Relaxed crystal structures

ZrBi2H (R3m), relaxed in optB86b-vdW:
{"group": "R3m", "cell": {"a": 3.462, "c": 25.833}, "sites": [["Zr", "3a", 0, 0, 0], ["Bi", "3a", 0, 0, 0.2372], ["Bi", "3a", 0, 0, 0.43], ["H", "3a", 0, 0, 0.6677]]}

TiBi2H (R3m), relaxed in optB86b-vdW:
{"group": "R3m", "cell": {"a": 3.341, "c": 25.302}, "sites": [["Ti", "3a", 0, 0, 0], ["Bi", "3a", 0, 0, 0.2395], ["Bi", "3a", 0, 0, 0.4276], ["H", "3a", 0, 0, 0.6672]]}

TiBi2H (R3m), relaxed in r2SCAN:
{"group": "R3m", "cell": {"a": 3.342, "c": 26.249}, "sites": [["Ti", "3a", 0, 0, 0], ["Bi", "3a", 0, 0, 0.2427], ["Bi", "3a", 0, 0, 0.4242], ["H", "3a", 0, 0, 0.6669]]}

ZrSb2H (R3m), relaxed in optB86b-vdW:
{"group": "R3m", "cell": {"a": 3.389, "c": 25.153}, "sites": [["Zr", "3a", 0, 0, 0], ["Sb", "3a", 0, 0, 0.2376], ["Sb", "3a", 0, 0, 0.4298], ["H", "3a", 0, 0, 0.6685]]}

TiSb2H (R3m), relaxed in optB86b-vdW:
{"group": "R3m", "cell": {"a": 3.239, "c": 24.74}, "sites": [["Ti", "3a", 0, 0, 0], ["Sb", "3a", 0, 0, 0.2399], ["Sb", "3a", 0, 0, 0.4272], ["H", "3a", 0, 0, 0.6675]]}

HfBi2H (R3m), relaxed in optB86b-vdW:
{"group": "R3m", "cell": {"a": 3.435, "c": 25.82}, "sites": [["Hf", "3a", 0, 0, 0], ["Bi", "3a", 0, 0, 0.2376], ["Bi", "3a", 0, 0, 0.4295], ["H", "3a", 0, 0, 0.6672]]}

HfBiH (P-6m2), relaxed in optB86b-vdW:
{"group": "P-6m2", "cell": {"a": 3.783, "c": 4.073}, "sites": [["Hf", "1a", 0, 0, 0], ["Bi", "1d", "1/3", "2/3", 0.5], ["H", "1e", "2/3", "1/3", 0]]}

ZrBiH (P-6m2), relaxed in optB86b-vdW:
{"group": "P-6m2", "cell": {"a": 3.804, "c": 4.11}, "sites": [["Zr", "1a", 0, 0, 0], ["Bi", "1d", "1/3", "2/3", 0.5], ["H", "1e", "2/3", "1/3", 0]]}
